Relaxed point defects in InGeSe3 (P-31m)

Each is one defect in a periodic cell, named by the atoms that it adds and removes. Nearby atoms may have rearranged, and its site needn't be the most stable one. Unless it was free, the lattice is the bulk crystal's, which may come from another functional.

One interstitial Te atom (Ge10In10Se30Te, charge -2), loosely relaxed in r2SCAN+rVV10:
51
Lattice="-3.2999 -5.7156 6.7897 -9.8997 5.7156 0 -9.8997 -5.7156 -6.7897" pbc="T T T"
Ge -9.903 -5.721 -5.74
Se -14.235 -2.374 -5.309
Se -11.069 -3.774 -5.166
Se -17.518 0.036 -5.143
Te -14.999 0.033 -3.07
Se -9.066 -3.625 -2.109
Se -18.844 -2.023 -2.085
Se -12.068 -9.457 -1.898
Se -15.325 -3.821 -1.851
Se -11.948 -1.971 -1.881
Se -11.901 2.041 -1.855
Se -15.356 -7.59 -1.81
Se -12.156 -5.752 -1.79
Se -8.832 -0.026 -1.815
Se -18.726 -5.686 -1.743
Se -5.574 -2.161 -1.607
Ge -13.09 0.039 -1.442
Ge -9.801 -5.695 -1.291
Ge -6.567 -0.075 -1.19
Ge -16.505 -5.701 -0.872
Se -6.723 -5.433 -0.9
In -3.315 -1.92 -0.151
In -13.221 -7.596 -0.056
In -13.13 -3.84 -0.124
In -19.789 -3.693 -0.138
In -16.327 -2.086 -0.137
In -9.852 -1.989 -0.112
In -9.818 1.905 -0.062
Ge -13.221 -0.024 0.965
Ge -9.823 -5.711 1.136
In -6.556 -3.809 1.06
Ge -6.543 0.06 1.177
Se -17.69 -3.343 1.535
Ge -16.546 -5.718 1.596
Se -10.927 -0.035 1.594
Se -11.078 -7.659 1.681
Se -14.119 -5.684 1.732
Se -11.041 -3.733 1.663
Se -14.231 -2.002 1.695
Se -4.272 -0.148 1.736
Se -11.047 3.75 1.658
Se -7.747 2.007 1.772
Se -4.131 -3.725 1.937
Se -7.864 -1.771 1.954
Se -7.857 -5.697 2.408
Se -5.545 -5.773 4.818
Se -8.861 -3.762 4.912
Se -11.974 -1.985 4.921
Ge -13.152 -0.022 5.477
In -6.551 -3.898 6.493
In -9.819 -1.927 6.755

One interstitial Te atom (Ge10In10Se30Te), loosely relaxed in r2SCAN+rVV10:
51
Lattice="-3.2999 -5.7156 6.7897 -9.8997 5.7156 0 -9.8997 -5.7156 -6.7897" pbc="T T T"
Ge -9.956 -5.763 -5.836
Se -11.144 -3.802 -5.205
Se -17.551 -0.168 -5.24
Se -14.397 -2.046 -5.117
Te -8.648 -4.074 -2.892
Se -12.073 -9.443 -1.88
Se -15.353 -7.703 -1.872
Se -12.251 -5.771 -1.867
Se -18.796 -5.729 -1.876
Se -18.665 -2.153 -1.856
Se -5.324 -1.968 -1.88
Se -8.901 0.177 -1.928
Se -15.367 -3.765 -1.846
Se -12.097 1.891 -1.784
Se -15.496 -0.018 -1.651
Ge -9.907 -5.827 -1.494
Se -11.956 -2.028 -1.549
Ge -16.515 -5.75 -1.254
Ge -6.654 -0.103 -1.264
Ge -13.19 -0.058 -1.066
Se -8.302 -2.794 -0.787
In -13.24 -7.654 -0.09
In -19.809 -3.893 -0.085
In -3.314 -1.863 -0.101
In -9.855 1.877 -0.086
In -13.27 -3.897 -0.022
In -16.522 -2.023 -0.025
In -6.43 -4.042 0.426
In -10.201 -1.924 0.702
Ge -9.836 -5.682 0.916
Ge -16.549 -5.798 1.114
Ge -6.64 -0.056 1.135
Ge -13.241 -0.029 1.303
Se -10.994 -7.67 1.567
Se -14.269 -5.794 1.741
Se -4.326 -0.007 1.684
Se -7.709 1.997 1.666
Se -11.049 3.713 1.653
Se -7.679 -5.928 1.843
Se -17.675 -3.826 1.75
Se -14.36 -2.044 1.848
Se -11.189 -4.009 1.913
Se -4.353 -3.694 1.93
Se -10.977 0.164 1.991
Se -7.698 -1.857 2.189
Se -5.595 -5.754 4.827
Se -12.105 -2.015 4.829
Se -8.771 -3.836 4.895
Ge -13.214 -0.012 5.387
In -9.905 -2.016 6.545
In -6.645 -3.864 6.623

One interstitial Te atom (Ge10In10Se30Te, charge +2), loosely relaxed in r2SCAN+rVV10:
51
Lattice="-3.2999 -5.7156 6.7897 -9.8997 5.7156 0 -9.8997 -5.7156 -6.7897" pbc="T T T"
Ge -9.988 -5.729 -5.583
Se -11.017 -3.697 -4.992
Se -14.356 -1.979 -4.979
Se -17.696 -0.5 -4.776
Se -12.26 -9.432 -1.93
Se -18.751 -5.908 -1.92
Se -18.542 -1.877 -1.858
Se -15.418 -7.696 -1.792
Se -12.197 -5.719 -1.812
Se -15.378 -3.713 -1.83
Se -8.778 -3.75 -1.755
Se -12.032 -1.966 -1.8
Se -5.479 -2.002 -1.764
Se -15.428 0.041 -1.768
Se -8.907 0.048 -1.731
Se -11.996 2.002 -1.74
Ge -16.493 -5.681 -1.188
Ge -9.939 -5.709 -1.157
Ge -13.135 0.022 -1.164
Ge -6.614 -0.023 -1.164
In -19.832 -3.84 -0.806
In -13.284 -7.591 -0.075
In -13.183 -3.771 -0.038
In -6.603 -3.807 0.037
In -3.308 -1.93 0.014
In -16.4 -1.848 -0.027
In -9.894 -1.843 0.015
In -3.312 1.864 0.016
In -6.577 3.671 -0.049
In -9.895 1.904 0.073
Ge -16.475 -5.762 1.186
Ge -9.88 -5.62 1.216
Ge -6.578 -0.053 1.204
Ge -13.175 0.032 1.203
Se -14.187 -5.716 1.73
Se -7.608 -5.77 1.811
Se -4.463 -3.73 1.795
Se -11.032 -3.643 1.77
Se -14.29 -1.96 1.793
Se -7.736 -2.015 1.811
Se -10.908 0.023 1.84
Se -4.295 -0.019 1.801
Se -7.717 1.924 1.815
Se -11.086 3.721 1.828
Te -19.793 -3.796 2.014
Se -11.385 -7.269 2.056
Se -17.09 -3.641 2.056
Se -5.592 -5.739 5.029
Se -8.745 -3.799 4.972
Se -12.047 -2.003 5.009
Ge -13.208 -0.058 5.623

One interstitial Te atom (Ge10In10Se30Te, charge -1, atomic moments summing to 0.6 μB), loosely relaxed in r2SCAN+rVV10:
51
Lattice="-3.2999 -5.7156 6.7897 -9.8997 5.7156 0 -9.8997 -5.7156 -6.7897" pbc="T T T"
Ge -9.913 -5.712 -5.746
Se -11.066 -3.757 -5.157
Se -14.243 -2.259 -5.246
Se -17.529 0.044 -5.148
Te -15.14 -0.055 -2.947
Se -9.034 -3.646 -2.088
Se -18.83 -2.041 -2.029
Se -12.074 -9.465 -1.904
Se -15.32 -3.79 -1.86
Se -11.945 -1.972 -1.905
Se -11.932 2.044 -1.878
Se -15.347 -7.619 -1.837
Se -12.173 -5.756 -1.81
Se -18.736 -5.679 -1.762
Se -8.834 -0.021 -1.821
Se -5.57 -2.158 -1.559
Ge -13.096 0.031 -1.459
Ge -9.833 -5.703 -1.301
Ge -6.576 -0.065 -1.176
Ge -16.484 -5.705 -0.997
Se -16.607 0.206 -0.854
In -13.198 -7.61 -0.064
In -13.097 -3.827 -0.131
In -19.819 -3.708 -0.131
In -9.853 -1.981 -0.123
In -3.291 -1.903 -0.12
In -9.843 1.909 -0.078
In -16.326 -2.161 -0.031
Ge -13.222 -0.021 0.949
In -6.521 -3.725 1.006
Ge -9.837 -5.702 1.117
Ge -6.553 0.081 1.189
Ge -16.508 -5.721 1.435
Se -17.68 -3.491 1.638
Se -10.927 -0.031 1.58
Se -11.053 -7.664 1.694
Se -14.121 -5.686 1.721
Se -11.021 -3.724 1.68
Se -14.203 -2.013 1.709
Se -4.268 -0.061 1.735
Se -11.038 3.757 1.674
Se -7.741 2.041 1.75
Se -4.122 -3.726 1.942
Se -7.865 -1.753 1.97
Se -7.815 -5.72 2.298
Se -5.558 -5.766 4.83
Se -8.83 -3.767 4.934
Se -11.992 -1.99 4.906
Ge -13.168 -0.026 5.472
In -6.544 -3.877 6.535
In -9.854 -1.906 6.727

One interstitial Te atom (Ge10In10Se30Te, charge +1, atomic moments summing to 0.6 μB), loosely relaxed in r2SCAN+rVV10:
51
Lattice="-3.2999 -5.7156 6.7897 -9.8997 5.7156 0 -9.8997 -5.7156 -6.7897" pbc="T T T"
In -13.236 -3.794 -6.772
Ge -10.109 -5.745 -5.587
Se -11.071 -3.689 -4.993
Se -14.389 -1.875 -4.979
Se -17.896 -0.593 -4.752
Se -12.24 -9.445 -1.902
Se -18.727 -5.904 -1.944
Se -12.184 -5.711 -1.815
Se -8.77 -3.754 -1.787
Se -15.348 -3.712 -1.828
Se -12.029 -1.965 -1.806
Se -5.497 -2.003 -1.787
Se -18.577 -1.916 -1.822
Se -15.415 0.04 -1.763
Se -11.986 2 -1.765
Se -15.387 -7.67 -1.748
Se -8.901 0.044 -1.745
Ge -16.491 -5.66 -1.158
Ge -13.114 0.026 -1.163
Ge -6.615 -0.018 -1.166
Ge -9.929 -5.702 -1.144
In -19.826 -3.884 -0.701
In -13.209 -7.589 -0.033
In -13.167 -3.778 -0.014
In -6.621 -3.814 0.027
In -9.879 -1.857 -0.003
In -3.353 -1.915 -0.035
In -16.399 -1.834 -0.048
In -6.61 3.731 -0.03
In -9.898 1.912 0.063
Ge -16.437 -5.667 1.224
Ge -9.906 -5.655 1.227
Ge -6.595 -0.048 1.201
Ge -13.139 0.054 1.204
Se -14.147 -5.737 1.742
Se -7.615 -5.728 1.795
Se -4.474 -3.733 1.781
Se -11.009 -3.629 1.756
Se -7.723 -2.021 1.805
Se -14.253 -1.926 1.787
Se -10.872 0.034 1.832
Se -4.313 0.009 1.78
Se -7.717 1.926 1.813
Se -11.205 3.692 1.781
Se -11.298 -7.362 1.998
Te -19.569 -4.21 2.04
Se -16.985 -3.5 2.045
Se -5.635 -5.704 4.994
Se -8.775 -3.77 4.987
Se -12.073 -1.977 5.015
Ge -13.264 -0.041 5.624
